Relaxed point defects in Sr7MgBe13As14 (P3)

Each is one defect in a periodic cell, named by the atoms that it adds and removes. Nearby atoms may have rearranged, and its site needn't be the most stable one. Unless it was free, the lattice is the bulk crystal's, which may come from another functional.

One As vacancy (As27Be26Mg2Sr14, charge +3), loosely relaxed in r2SCAN:
69
Lattice="10.5374 0 0 5.2687 9.1256 0 0 0 14.2391" pbc="T T T"
As 6.726 1.295 2.044
As 3.046 2.661 2.048
As 9.784 3.914 2.056
As 6.043 5.169 2.061
As 12.781 6.509 2.051
As 9.019 7.833 2.058
Be 10.544 6.086 2.734
Be 4.454 0.879 2.779
Be 7.564 3.391 2.777
Be 3.82 4.808 2.77
Be 11.53 2.809 2.903
Be 7.196 6.878 2.907
Be 12.893 8.564 2.893
Mg 0 0 4.2
Be 6.698 1.337 4.409
Be 3.067 2.66 4.413
Be 9.717 3.977 4.412
Be 6.008 5.144 4.419
Be 12.748 6.448 4.412
Be 9.098 7.842 4.42
As 11.339 2.317 5.021
As 10.533 6.075 5.037
As 6.873 7.285 5.033
As 13.408 8.65 5.015
As 4.51 0.887 5.054
As 7.509 3.452 5.05
As 3.783 4.78 5.052
Sr 2.282 0.445 7.132
Sr 8.987 1.761 7.133
Sr 4.509 6.894 7.135
Sr 5.266 3.044 7.154
Sr 12.064 4.378 7.176
Sr 8.3 5.616 7.178
Sr 11.244 8.238 7.182
As 15.793 9.12 9.004
As 6.757 1.288 9.198
As 3.004 2.606 9.202
As 9.781 3.892 9.2
As 6.02 5.202 9.2
As 12.788 6.515 9.205
As 9.014 7.808 9.208
Be 4.504 0.851 9.81
Be 11.303 2.177 9.779
Be 7.532 3.443 9.81
Be 3.774 4.771 9.812
Be 10.537 6.061 9.831
Be 6.785 7.349 9.789
Be 13.532 8.671 9.783
Mg 10.544 0.015 11.485
Be 6.734 1.319 11.517
Be 3.03 2.678 11.521
Be 9.776 3.978 11.521
Be 6.048 5.203 11.524
Be 12.755 6.515 11.528
Be 9.085 7.83 11.529
As 4.516 0.899 12.136
As 7.53 3.47 12.136
As 3.797 4.806 12.139
As 10.543 6.089 12.148
As 11.344 2.335 12.173
As 6.888 7.298 12.186
As 13.417 8.669 12.177
Sr 2.337 0.486 14.131
Sr 8.967 1.79 14.124
Sr 5.282 3.062 14.169
Sr 12.057 4.394 14.209
Sr 8.317 5.63 14.212
Sr 4.509 6.881 14.151
Sr 11.268 8.237 14.213

One As vacancy (As27Be26Mg2Sr14, charge +1), loosely relaxed in r2SCAN:
69
Lattice="10.5374 0 0 5.2687 9.1256 0 0 0 14.2391" pbc="T T T"
Sr 2.239 0.44 0.024
Sr 9.031 1.734 0.029
Sr 4.528 6.958 0.039
As 6.719 1.271 2.074
As 3.035 2.64 2.068
As 9.787 3.943 2.083
As 6.036 5.148 2.069
As 12.78 6.516 2.074
As 9.039 7.831 2.072
Be 3.806 4.782 2.747
Be 10.521 6.11 2.736
Be 4.459 0.876 2.753
Be 11.443 2.598 2.827
Be 7.536 3.4 2.754
Be 7.047 7.038 2.83
Be 13.114 8.594 2.829
Mg 10.531 0.003 3.664
Be 6.716 1.305 4.417
Be 3.025 2.672 4.414
Be 9.777 3.965 4.42
Be 6.048 5.181 4.417
Be 12.759 6.512 4.416
Be 9.068 7.823 4.418
As 4.507 0.883 5.047
As 11.326 2.261 4.999
As 7.534 3.459 5.044
As 3.792 4.796 5.045
As 10.546 6.092 5.048
As 6.843 7.327 5.004
As 13.464 8.672 5.007
Sr 2.27 0.446 7.079
Sr 9.029 1.74 7.077
Sr 5.269 3.041 7.15
Sr 12.049 4.365 7.15
Sr 4.499 6.944 7.085
Sr 8.293 5.629 7.151
Sr 11.292 8.256 7.152
As 5.267 9.122 9.032
As 6.772 1.298 9.207
As 3.012 2.604 9.21
As 9.787 3.899 9.195
As 6.03 5.208 9.209
As 12.804 6.518 9.202
As 9.026 7.819 9.197
Be 4.518 0.856 9.831
Be 11.311 2.184 9.805
Be 7.55 3.45 9.831
Be 3.787 4.776 9.839
Be 10.553 6.069 9.825
Be 6.803 7.354 9.814
Be 13.539 8.677 9.81
Mg 10.531 0.008 11.525
Be 6.704 1.309 11.544
Be 3.019 2.681 11.547
Be 9.768 3.962 11.533
Be 12.749 6.51 11.538
Be 9.052 7.823 11.534
Be 6.043 5.185 11.552
As 4.476 0.882 12.172
As 11.339 2.334 12.201
As 7.542 3.441 12.173
As 3.798 4.82 12.181
As 10.532 6.09 12.155
As 6.881 7.277 12.212
As 13.381 8.662 12.207
Sr 5.268 3.047 14.186
Sr 12.072 4.399 14.23
Sr 8.299 5.618 14.229
Sr 11.241 8.232 14.224

One As vacancy (As27Be26Mg2Sr14, charge -1), relaxed in r2SCAN:
69
Lattice="10.5374 0 0 5.2687 9.1256 0 0 0 14.2391" pbc="T T T"
Sr 8.317 5.575 0.001
Sr 2.202 0.438 0.083
Sr 9.056 1.72 0.068
Sr 4.548 6.982 0.058
As 6.733 1.28 2.081
As 3.047 2.651 2.082
As 9.819 3.943 2.088
As 6.052 5.165 2.072
As 12.788 6.529 2.083
As 9.048 7.817 2.082
Be 4.461 0.866 2.717
Be 7.549 3.418 2.715
Be 3.809 4.807 2.72
Be 10.518 6.095 2.736
Be 11.447 2.591 2.83
Be 7.072 7.002 2.842
Be 13.134 8.611 2.808
Mg 0.003 0.003 3.628
Be 6.71 1.301 4.41
Be 3.019 2.671 4.417
Be 9.795 3.958 4.421
Be 6.058 5.198 4.409
Be 12.757 6.526 4.41
Be 9.066 7.828 4.418
As 4.492 0.883 5.034
As 11.318 2.242 5.014
As 7.531 3.461 5.026
As 3.789 4.803 5.031
As 10.541 6.089 5.045
As 6.834 7.356 5.012
As 13.46 8.676 5.004
Sr 2.259 0.436 7.085
Sr 9.027 1.739 7.072
Sr 5.264 3.045 7.131
Sr 12.056 4.369 7.136
Sr 8.293 5.632 7.134
Sr 4.512 6.956 7.082
Sr 11.264 8.252 7.14
As 10.527 0.001 9.074
As 6.757 1.3 9.189
As 3.003 2.606 9.198
As 9.776 3.901 9.184
As 6.018 5.206 9.191
As 12.79 6.519 9.193
As 9.022 7.817 9.191
Be 4.506 0.859 9.837
Be 11.299 2.184 9.818
Be 7.529 3.447 9.829
Be 3.773 4.77 9.832
Be 10.536 6.071 9.818
Be 6.793 7.351 9.819
Be 13.517 8.683 9.827
Be 9.779 3.964 11.537
Be 9.06 7.805 11.548
Mg 10.533 0.007 11.616
Be 6.698 1.283 11.559
Be 3.023 2.704 11.567
Be 6.07 5.171 11.554
Be 12.758 6.517 11.552
As 10.536 6.079 12.147
As 4.457 0.875 12.162
As 11.347 2.368 12.19
As 7.544 3.416 12.151
As 3.817 4.829 12.164
As 6.899 7.244 12.197
As 13.356 8.653 12.184
Sr 5.27 3.025 14.204
Sr 12.091 4.422 14.232
Sr 11.215 8.252 14.235

One As vacancy (As27Be26Mg2Sr14, charge +2, atomic moments summing to 0.2 μB), loosely relaxed in r2SCAN:
69
Lattice="10.5374 0 0 5.2687 9.1256 0 0 0 14.2391" pbc="T T T"
As 6.724 1.287 2.062
As 3.038 2.644 2.061
As 9.784 3.925 2.073
As 6.034 5.159 2.065
As 12.782 6.512 2.065
As 9.027 7.831 2.067
Be 10.531 6.096 2.736
Be 4.46 0.876 2.768
Be 7.546 3.402 2.766
Be 3.809 4.791 2.76
Be 11.492 2.716 2.87
Be 7.131 6.944 2.872
Be 12.989 8.577 2.866
Mg 10.535 0.002 3.911
Be 6.707 1.325 4.414
Be 3.047 2.667 4.415
Be 9.751 3.975 4.417
Be 6.029 5.161 4.417
Be 12.755 6.479 4.415
Be 9.083 7.833 4.419
As 11.331 2.283 4.998
As 7.526 3.458 5.047
As 3.789 4.789 5.05
As 10.541 6.089 5.046
As 6.856 7.308 5.008
As 13.437 8.663 5.002
As 4.509 0.884 5.051
Sr 2.267 0.445 7.106
Sr 9.017 1.742 7.103
Sr 4.52 6.931 7.108
Sr 5.275 3.05 7.158
Sr 12.055 4.362 7.167
Sr 8.278 5.625 7.167
Sr 11.281 8.252 7.169
As 15.801 9.121 9.021
As 6.77 1.295 9.204
As 3.008 2.601 9.207
As 9.786 3.895 9.197
As 6.026 5.209 9.206
As 12.801 6.519 9.202
As 9.023 7.817 9.199
Be 4.516 0.856 9.822
Be 11.308 2.18 9.796
Be 7.544 3.449 9.821
Be 3.784 4.772 9.826
Be 10.549 6.067 9.824
Be 6.798 7.354 9.804
Be 13.538 8.675 9.802
Mg 10.534 0.009 11.509
Be 6.714 1.314 11.533
Be 3.019 2.678 11.535
Be 9.771 3.968 11.527
Be 6.044 5.192 11.539
Be 12.749 6.511 11.532
Be 9.062 7.825 11.53
As 10.535 6.092 12.148
As 4.489 0.888 12.157
As 11.338 2.33 12.188
As 7.537 3.452 12.155
As 3.796 4.814 12.161
As 6.883 7.284 12.201
As 13.389 8.663 12.196
Sr 2.27 0.459 14.199
Sr 9.013 1.756 14.2
Sr 5.282 3.052 14.173
Sr 12.059 4.396 14.211
Sr 8.297 5.609 14.214
Sr 4.529 6.94 14.217
Sr 11.25 8.24 14.208

One Sr vacancy (As28Be26Mg2Sr13, charge -2), relaxed in r2SCAN:
69
Lattice="10.5374 0 0 5.2687 9.1256 0 0 0 14.2391" pbc="T T T"
Sr 12.137 4.448 0.01
Sr 8.23 5.63 0.032
Sr 11.322 8.236 0.029
As 5.243 9.051 1.877
As 6.761 1.311 2.062
As 3.005 2.601 2.06
As 9.792 3.898 2.059
As 6.004 5.221 2.09
As 12.819 6.522 2.1
As 9.035 7.807 2.079
Be 11.29 2.13 2.644
Be 13.562 8.648 2.648
Be 4.521 0.862 2.68
Be 7.514 3.493 2.699
Be 3.79 4.806 2.689
Be 10.598 6.065 2.715
Be 6.762 7.34 2.657
Mg 10.539 0.008 4.363
Be 6.72 1.305 4.397
Be 3.017 2.686 4.393
Be 9.77 3.962 4.39
Be 6.054 5.168 4.388
Be 12.726 6.508 4.391
Be 9.053 7.811 4.408
As 4.494 0.888 5.021
As 7.536 3.442 5.043
As 3.79 4.798 5.044
As 11.346 2.338 5.051
As 10.522 6.081 5.059
As 6.889 7.271 5.072
As 13.389 8.663 5.06
Sr 2.289 0.443 7.1
Sr 9.017 1.755 7.105
Sr 5.263 3.045 7.101
Sr 12.062 4.382 7.145
Sr 4.511 6.93 7.111
Sr 11.255 8.258 7.128
Sr 8.301 5.612 7.151
As 10.538 0.006 9.049
As 6.755 1.317 9.159
As 3.012 2.598 9.18
As 9.794 3.903 9.208
As 6.027 5.199 9.175
As 12.789 6.525 9.182
As 9.047 7.822 9.175
Be 4.525 0.866 9.838
Be 11.317 2.167 9.826
Be 7.531 3.46 9.828
Be 10.565 6.079 9.841
Be 6.833 7.349 9.835
Be 13.511 8.7 9.823
Be 3.782 4.759 9.859
Be 6.707 1.296 11.522
Be 3.035 2.733 11.536
Be 6.038 5.214 11.549
Be 9.056 7.819 11.524
Be 9.774 3.961 11.558
Be 12.775 6.527 11.552
Mg 5.242 9.056 11.586
As 7.528 3.451 12.148
As 3.814 4.865 12.144
As 6.919 7.261 12.147
As 13.352 8.674 12.136
As 4.496 0.907 12.16
As 11.351 2.33 12.182
As 10.54 6.092 12.167
Sr 2.256 0.39 14.218
Sr 9.017 1.696 14.216
Sr 5.245 3.139 14.226

One Mg vacancy (As28Be26MgSr14, charge -2), loosely relaxed in r2SCAN:
69
Lattice="10.5374 0 0 5.2687 9.1256 0 0 0 14.2391" pbc="T T T"
Sr 2.26 0.444 0.046
Sr 9.028 1.729 0.043
Sr 5.262 3.037 0.015
Sr 4.51 6.962 0.05
Sr 12.072 4.383 0.051
Sr 8.299 5.62 0.052
Sr 11.251 8.266 0.051
As 10.533 0.001 2.027
As 6.772 1.303 2.073
As 3.009 2.605 2.075
As 9.789 3.902 2.087
As 6.017 5.212 2.075
As 12.793 6.528 2.093
As 9.02 7.818 2.089
Be 4.53 0.869 2.7
Be 7.529 3.461 2.7
Be 3.781 4.761 2.703
Be 10.549 6.074 2.719
Be 11.278 2.079 2.771
Be 6.722 7.44 2.772
Be 13.644 8.702 2.773
Be 6.722 1.237 4.433
Be 2.968 2.713 4.434
Be 9.832 3.946 4.44
Be 6.098 5.216 4.435
Be 12.744 6.574 4.448
Be 9.01 7.786 4.445
As 4.477 0.895 5.014
As 11.342 2.316 5.038
As 7.536 3.429 5.014
As 3.813 4.817 5.019
As 10.537 6.094 5.041
As 6.856 7.296 5.046
As 13.43 8.667 5.042
Sr 2.233 0.439 6.977
Sr 9.046 1.712 6.977
Sr 4.523 6.983 6.99
Sr 5.268 3.037 7.079
Sr 12.072 4.378 7.088
Sr 8.293 5.624 7.088
Sr 11.262 8.271 7.086
As 10.534 0.002 9.035
As 6.772 1.305 9.173
As 3.013 2.603 9.172
As 9.787 3.899 9.175
As 6.018 5.21 9.174
As 12.798 6.524 9.18
As 9.024 7.822 9.176
Be 4.522 0.861 9.813
Be 11.314 2.187 9.792
Be 7.543 3.456 9.812
Be 3.781 4.773 9.815
Be 10.55 6.072 9.813
Be 6.802 7.355 9.799
Be 13.535 8.682 9.797
Mg 10.535 0.011 11.533
Be 6.705 1.307 11.517
Be 3.022 2.684 11.516
Be 9.77 3.966 11.514
Be 6.044 5.182 11.52
Be 12.748 6.514 11.519
Be 9.059 7.824 11.516
As 4.486 0.89 12.153
As 11.35 2.349 12.174
As 7.531 3.446 12.151
As 3.797 4.813 12.155
As 10.535 6.09 12.16
As 6.892 7.267 12.181
As 13.376 8.661 12.176

One Mg vacancy (As28Be26MgSr14, charge -1, atomic moments summing to 0.5 μB), loosely relaxed in r2SCAN:
69
Lattice="10.5374 0 0 5.2687 9.1256 0 0 0 14.2391" pbc="T T T"
Sr 2.235 0.449 0.026
Sr 9.032 1.734 0.022
Sr 12.066 4.392 0.029
Sr 8.285 5.597 0.034
Sr 4.514 6.965 0.029
Sr 11.242 8.259 0.03
As 10.51 0.007 2.023
As 6.751 1.308 2.071
As 2.984 2.606 2.073
As 9.776 3.907 2.089
As 6.001 5.219 2.075
As 12.78 6.535 2.086
As 8.994 7.822 2.086
Be 4.495 0.871 2.706
Be 7.505 3.474 2.705
Be 3.761 4.769 2.704
Be 10.516 6.086 2.722
Be 11.248 2.101 2.778
Be 6.686 7.446 2.786
Be 13.584 8.707 2.77
Be 6.783 1.264 4.403
Be 3.011 2.668 4.402
Be 9.87 3.935 4.417
Be 6.133 5.201 4.413
Be 12.821 6.539 4.406
Be 9.053 7.787 4.416
As 4.511 0.878 5.017
As 11.347 2.303 5.043
As 7.561 3.439 5.018
As 3.813 4.795 5.016
As 10.573 6.115 5.036
As 6.87 7.279 5.048
As 13.447 8.666 5.044
Sr 2.233 0.437 7.002
Sr 9.054 1.731 7.035
Sr 4.53 6.962 7.035
Sr 5.273 3.047 7.101
Sr 12.073 4.379 7.115
Sr 8.293 5.618 7.108
Sr 11.273 8.265 7.126
As 5.268 9.124 9.031
As 6.772 1.307 9.181
As 3.014 2.603 9.174
As 9.787 3.904 9.181
As 6.023 5.208 9.178
As 12.8 6.523 9.184
As 9.027 7.825 9.177
Be 4.519 0.864 9.818
Be 11.314 2.188 9.793
Be 7.543 3.459 9.819
Be 3.781 4.772 9.819
Be 10.549 6.075 9.817
Be 6.804 7.355 9.801
Be 13.532 8.682 9.804
Mg 10.53 0.009 11.527
Be 6.701 1.309 11.526
Be 3.018 2.686 11.518
Be 9.768 3.967 11.519
Be 6.043 5.181 11.523
Be 12.747 6.512 11.523
Be 9.057 7.826 11.517
As 4.479 0.891 12.155
As 11.345 2.346 12.168
As 7.53 3.446 12.152
As 3.796 4.814 12.153
As 10.531 6.093 12.157
As 6.89 7.267 12.178
As 13.369 8.66 12.177
Sr 5.259 3.053 14.236

One Be vacancy (As28Be25Mg2Sr14, charge -2), loosely relaxed in r2SCAN:
69
Lattice="10.5374 0 0 5.2687 9.1256 0 0 0 14.2391" pbc="T T T"
Sr 5.292 3.008 0.031
Sr 2.223 0.466 0.096
Sr 9.072 1.741 0.093
Sr 12.024 4.302 0.141
Sr 8.27 5.629 0.063
Sr 11.245 8.232 0.063
As 5.177 8.889 1.817
As 6.8 1.265 2.083
As 3.106 2.609 2.069
As 9.709 3.959 2.083
As 6.011 5.173 2.062
As 12.737 6.467 2.09
As 9.003 7.846 2.089
Be 6.726 7.316 2.634
Be 13.562 8.574 2.635
Be 4.552 0.921 2.68
Be 7.542 3.484 2.672
Be 3.804 4.706 2.671
Be 10.458 6.056 2.687
Mg 10.605 0.204 4.243
Be 6.716 1.318 4.412
Be 2.946 2.683 4.36
Be 9.85 3.925 4.369
Be 6.043 5.209 4.398
Be 12.762 6.542 4.416
Be 9.07 7.837 4.419
As 4.499 0.902 5.034
As 7.534 3.474 5.026
As 3.799 4.824 5.026
As 10.548 6.112 5.049
As 6.876 7.319 5.031
As 13.432 8.695 5.036
As 11.372 2.386 5.203
Sr 2.268 0.477 7.068
Sr 9.056 1.78 7.065
Sr 5.257 3.06 7.074
Sr 8.292 5.631 7.093
Sr 4.535 6.962 7.051
Sr 11.268 8.274 7.101
Sr 12.088 4.434 7.158
As 10.533 0.008 9.046
As 6.769 1.317 9.188
As 3.019 2.615 9.194
As 9.79 3.924 9.211
As 6.028 5.213 9.18
As 12.805 6.548 9.211
As 9.035 7.828 9.193
Be 4.526 0.873 9.839
Be 11.315 2.195 9.814
Be 7.545 3.467 9.838
Be 3.791 4.773 9.828
Be 6.806 7.356 9.817
Be 13.536 8.695 9.823
Be 10.553 6.086 9.853
Be 6.697 1.289 11.535
Be 3.01 2.64 11.528
Be 9.768 3.953 11.545
Be 6.039 5.152 11.53
Be 12.736 6.488 11.543
Be 9.058 7.797 11.539
Mg 15.795 9.12 11.549
As 3.777 4.746 12.142
As 4.476 0.859 12.168
As 11.341 2.322 12.182
As 7.532 3.427 12.165
As 10.533 6.068 12.186
As 6.882 7.25 12.179
As 13.367 8.646 12.189
Sr 4.458 6.822 14.191

One interstitial As atom (As29Be26Mg2Sr14, charge +1), loosely relaxed in r2SCAN:
71
Lattice="10.5374 0 0 5.2687 9.1256 0 0 0 14.2391" pbc="T T T"
As 11.432 1.76 1.707
As 5.299 8.621 1.828
As 6.834 1.276 2.042
As 5.953 5.089 2.042
As 12.765 6.513 2.044
As 9.015 7.884 2.046
As 3.217 2.564 2.104
As 9.602 4.247 2.184
Be 4.612 0.8 2.724
Be 7.426 3.453 2.741
Be 10.507 6.292 2.748
Be 6.877 7.182 2.737
Be 13.488 8.612 2.7
Be 3.728 4.877 2.754
Be 10.995 2.986 3.277
Mg 0.063 0.106 4.306
Be 6.731 1.319 4.385
Be 6.024 5.211 4.395
Be 12.744 6.546 4.392
Be 9.049 7.868 4.397
Be 3.079 2.701 4.454
Be 9.602 4.169 4.515
As 4.52 0.906 5.029
As 3.785 4.842 5.029
As 6.889 7.299 5.047
As 13.425 8.699 5.017
As 7.482 3.486 5.052
As 10.537 6.172 5.074
As 11.381 2.396 5.248
Sr 2.316 0.441 7.1
Sr 8.994 1.794 7.106
Sr 5.241 3.061 7.099
Sr 8.3 5.644 7.146
Sr 4.51 6.941 7.069
Sr 11.28 8.299 7.136
Sr 12.07 4.472 7.203
As 10.531 0.018 8.969
As 3.012 2.616 9.13
As 6.012 5.209 9.14
As 6.769 1.333 9.156
As 9.784 3.932 9.174
As 12.805 6.566 9.198
As 9.041 7.828 9.164
Be 6.797 7.354 9.727
Be 4.527 0.883 9.761
Be 11.309 2.191 9.75
Be 7.541 3.48 9.784
Be 3.781 4.777 9.772
Be 10.553 6.089 9.821
Be 13.534 8.709 9.765
Be 3.022 2.589 11.447
Be 6.737 1.253 11.471
Be 9.779 3.921 11.488
Be 6.033 5.089 11.455
Be 12.734 6.446 11.501
Be 9.087 7.74 11.467
Mg 5.254 9.075 11.45
As 4.533 0.822 12.07
As 11.351 2.277 12.068
As 7.546 3.398 12.111
As 3.769 4.681 12.08
As 6.869 7.181 12.066
As 13.387 8.604 12.136
As 10.537 6.03 12.157
Sr 2.327 0.292 13.941
Sr 4.447 6.764 14.029
Sr 9.043 1.692 14.13
Sr 5.308 2.955 14.124
Sr 12.014 4.292 14.212
Sr 8.259 5.633 14.196
Sr 11.263 8.219 14.223

One interstitial As atom (As29Be26Mg2Sr14, charge +3), loosely relaxed in r2SCAN:
71
Lattice="10.5374 0 0 5.2687 9.1256 0 0 0 14.2391" pbc="T T T"
As 15.766 9.099 1.918
As 6.867 1.326 1.97
As 9.759 3.949 2.036
As 5.984 5.139 2.007
As 3.02 2.62 2.085
As 12.787 6.512 2.065
As 9.035 7.773 2.099
Be 4.805 0.957 2.623
Be 11.16 2.247 2.647
Be 6.664 7.197 2.641
Be 7.539 3.475 2.691
Be 13.478 8.641 2.717
Be 3.803 4.9 2.794
Be 10.647 5.971 2.805
As 2.486 0.459 3.494
Be 6.829 1.349 4.27
Be 6.035 5.116 4.32
Be 2.991 2.951 4.445
Be 9.699 3.975 4.351
Be 12.745 6.531 4.403
Mg 15.679 9.124 4.438
Be 9.136 7.561 4.472
As 4.521 0.91 4.968
As 11.339 2.378 5.022
As 7.5 3.445 5.008
As 6.882 7.259 5.017
As 3.811 4.904 5.074
As 10.578 5.997 5.094
As 13.303 8.67 5.064
Sr 2.27 0.44 7.136
Sr 8.96 1.772 7.128
Sr 5.265 3.085 7.155
Sr 12.071 4.36 7.218
Sr 8.293 5.606 7.183
Sr 4.483 6.958 7.18
Sr 11.24 8.224 7.216
As 10.523 0.024 9.014
As 6.741 1.301 9.168
As 3.012 2.605 9.181
As 9.777 3.904 9.193
As 6.008 5.213 9.185
As 12.78 6.522 9.212
As 9.005 7.812 9.197
Be 4.506 0.859 9.808
Be 11.306 2.192 9.783
Be 7.522 3.457 9.799
Be 3.771 4.769 9.816
Be 10.529 6.068 9.834
Be 6.788 7.355 9.788
Be 13.515 8.692 9.786
Mg 10.534 0.008 11.488
Be 6.707 1.289 11.501
Be 3.025 2.664 11.511
Be 9.771 3.963 11.51
Be 6.037 5.177 11.514
Be 12.744 6.505 11.531
Be 9.057 7.81 11.523
As 4.493 0.872 12.125
As 11.356 2.34 12.142
As 7.522 3.439 12.106
As 3.787 4.789 12.131
As 6.873 7.269 12.146
As 13.399 8.659 12.143
As 10.53 6.083 12.154
Sr 2.254 0.434 14.123
Sr 9.041 1.768 14.111
Sr 5.281 3.019 14.108
Sr 12.04 4.389 14.175
Sr 8.271 5.598 14.159
Sr 4.498 6.908 14.151
Sr 11.269 8.255 14.181

One interstitial As atom (As29Be26Mg2Sr14, charge -1), relaxed in r2SCAN:
71
Lattice="10.5374 0 0 5.2687 9.1256 0 0 0 14.2391" pbc="T T T"
Sr 5.265 2.944 0
Sr 8.295 5.566 0.046
Sr 9.12 1.619 0.115
Sr 11.998 4.162 0.108
Sr 11.261 8.188 0.063
As 1.07 1.189 1.917
As 15.385 8.417 1.869
As 6.744 1.263 2.098
As 6.062 5.115 2.055
As 12.678 6.444 2.092
As 8.95 7.883 2.059
As 3.203 2.869 2.219
As 9.703 4.062 2.178
Be 4.467 0.937 2.719
Be 7.499 3.406 2.735
Be 10.415 6.167 2.701
Be 6.727 7.209 2.661
Be 3.875 4.918 2.75
Be 13.318 8.526 2.757
Be 11.436 2.895 3.11
Mg 10.581 0.205 4.211
Be 6.701 1.323 4.426
Be 6.033 5.237 4.394
Be 12.737 6.561 4.415
Be 9.021 7.869 4.387
Be 3.036 2.764 4.502
Be 9.737 4.053 4.496
As 4.474 0.917 5.042
As 6.846 7.35 5.023
As 7.495 3.491 5.051
As 3.795 4.882 5.08
As 10.523 6.162 5.062
As 13.416 8.722 5.082
As 11.336 2.441 5.277
Sr 2.274 0.448 7.078
Sr 8.988 1.8 7.104
Sr 5.25 3.059 7.089
Sr 8.272 5.642 7.098
Sr 4.52 6.988 7.079
Sr 11.246 8.289 7.124
Sr 12.07 4.498 7.208
As 10.517 0.026 9.009
As 2.996 2.606 9.135
As 6.758 1.325 9.172
As 9.769 3.932 9.198
As 6.011 5.197 9.155
As 12.794 6.563 9.217
As 9.021 7.818 9.173
Be 6.793 7.338 9.749
Be 4.516 0.874 9.78
Be 11.292 2.185 9.79
Be 7.535 3.463 9.841
Be 3.774 4.76 9.779
Be 13.51 8.702 9.807
Be 10.541 6.078 9.853
Be 6.746 1.217 11.51
Be 3.003 2.515 11.459
Be 9.77 3.868 11.532
Be 6.033 5.004 11.484
Be 12.722 6.395 11.525
Be 9.092 7.684 11.486
Mg 5.238 9.02 11.492
As 4.544 0.776 12.084
As 11.337 2.219 12.113
As 3.746 4.585 12.07
As 6.864 7.101 12.072
As 7.551 3.33 12.178
As 10.543 5.975 12.189
As 13.374 8.557 12.167
Sr 2.326 0.21 13.928
Sr 4.435 6.629 13.999

One interstitial As atom (As29Be26Mg2Sr14, charge -3), relaxed in r2SCAN:
71
Lattice="10.5374 0 0 5.2687 9.1256 0 0 0 14.2391" pbc="T T T"
Sr 9.033 1.782 0.014
Sr 8.309 5.614 0.034
Sr 4.496 6.949 0.014
Sr 5.266 3.051 0.06
Sr 12.081 4.402 0.064
Sr 11.245 8.268 0.051
As 10.539 0.018 1.911
As 6.813 1.285 2.026
As 2.912 2.579 1.984
As 6.069 5.317 2.004
As 9.828 3.946 2.076
As 12.794 6.57 2.089
As 9.035 7.803 2.08
Be 11.289 2.186 2.642
Be 13.514 8.695 2.648
Be 4.553 0.862 2.738
Be 10.579 6.089 2.719
Be 6.82 7.393 2.659
Be 7.607 3.579 2.753
Be 3.862 4.765 2.798
As 5.084 2.97 4.146
Be 6.392 1.132 4.346
Be 3.053 2.077 4.306
Be 5.9 5.131 4.359
Be 12.683 6.802 4.446
Be 8.911 7.448 4.433
Mg 15.792 9.119 4.405
Be 10.014 3.99 4.459
As 4.327 0.325 5.012
As 11.448 2.267 5.042
As 7.834 3.655 4.988
As 3.622 5.209 5.014
As 10.608 6.067 5.031
As 6.782 7.179 5.033
As 13.341 8.856 5.042
Sr 9.025 1.816 7.015
Sr 5.281 3.038 6.985
Sr 2.262 0.398 7.091
Sr 12.11 4.393 7.063
Sr 8.325 5.644 7.11
Sr 4.503 6.978 7.108
Sr 11.285 8.213 7.129
As 10.53 0.04 9.043
As 6.774 1.315 9.166
As 3.037 2.612 9.166
As 9.806 3.928 9.196
As 6.034 5.197 9.174
As 12.811 6.514 9.221
As 9.045 7.821 9.213
Be 4.535 0.873 9.802
Be 11.327 2.207 9.795
Be 7.546 3.463 9.801
Be 3.806 4.758 9.806
Be 10.558 6.075 9.838
Be 6.802 7.358 9.799
Be 13.532 8.697 9.798
Mg 10.541 0.027 11.533
Be 6.713 1.318 11.507
Be 3.035 2.688 11.514
Be 9.78 3.978 11.519
Be 6.049 5.183 11.507
Be 12.757 6.522 11.537
Be 9.071 7.827 11.531
As 4.501 0.906 12.141
As 7.528 3.453 12.142
As 11.364 2.363 12.162
As 3.807 4.807 12.15
As 10.544 6.096 12.168
As 6.881 7.271 12.158
As 13.386 8.679 12.169
Sr 2.29 0.413 14.231

One interstitial As atom (As29Be26Mg2Sr14, charge +2, atomic moments summing to 0.5 μB), loosely relaxed in r2SCAN:
71
Lattice="10.5374 0 0 5.2687 9.1256 0 0 0 14.2391" pbc="T T T"
As 15.765 9.095 1.899
As 6.81 1.384 1.981
As 2.987 2.8 2.046
As 5.936 5.116 2.003
As 9.796 3.886 2.058
As 12.761 6.581 2.059
As 8.942 7.421 2.074
Be 11.273 2.171 2.686
Be 7.557 3.488 2.688
Be 3.742 4.931 2.721
Be 6.622 7.128 2.652
Be 13.497 8.701 2.698
Be 4.779 1.642 2.804
Be 10.653 5.898 2.797
As 3.01 0.165 3.531
Be 6.892 1.375 4.293
Be 5.96 5.052 4.326
Be 8.837 7.054 4.295
Be 2.98 2.945 4.406
Be 9.775 3.906 4.4
Be 12.749 6.588 4.375
Mg 5.27 9.116 4.384
As 4.659 1.213 5.008
As 11.363 2.336 5.042
As 7.531 3.46 5.016
As 3.748 4.927 5.05
As 13.385 8.692 5.043
As 10.564 5.993 5.096
As 6.755 7.109 5.055
Sr 2.302 0.433 7.062
Sr 8.997 1.777 7.1
Sr 11.246 8.267 7.136
Sr 5.284 3.18 7.198
Sr 12.059 4.355 7.191
Sr 8.303 5.597 7.199
Sr 4.466 6.959 7.169
As 10.551 0.034 9.017
As 6.749 1.314 9.159
As 3.016 2.608 9.175
As 9.79 3.904 9.206
As 6.019 5.251 9.208
As 12.768 6.541 9.187
As 9.021 7.831 9.177
Be 4.515 0.868 9.802
Be 11.32 2.19 9.799
Be 7.533 3.464 9.799
Be 3.765 4.791 9.813
Be 10.534 6.085 9.823
Be 6.803 7.391 9.798
Be 13.512 8.701 9.786
Mg 10.518 0.007 11.504
Be 6.678 1.276 11.498
Be 3.002 2.665 11.51
Be 9.761 3.95 11.517
Be 6.016 5.187 11.522
Be 12.715 6.515 11.515
Be 9.031 7.812 11.52
As 4.461 0.867 12.131
As 7.497 3.415 12.096
As 3.759 4.804 12.113
As 10.504 6.09 12.148
As 13.367 8.657 12.149
As 11.347 2.331 12.17
As 6.863 7.279 12.169
Sr 5.243 3.052 14.103
Sr 8.225 5.495 14.123
Sr 2.274 0.431 14.231
Sr 9.025 1.753 14.154
Sr 12.028 4.426 14.19
Sr 4.481 6.916 14.171
Sr 11.22 8.256 14.23
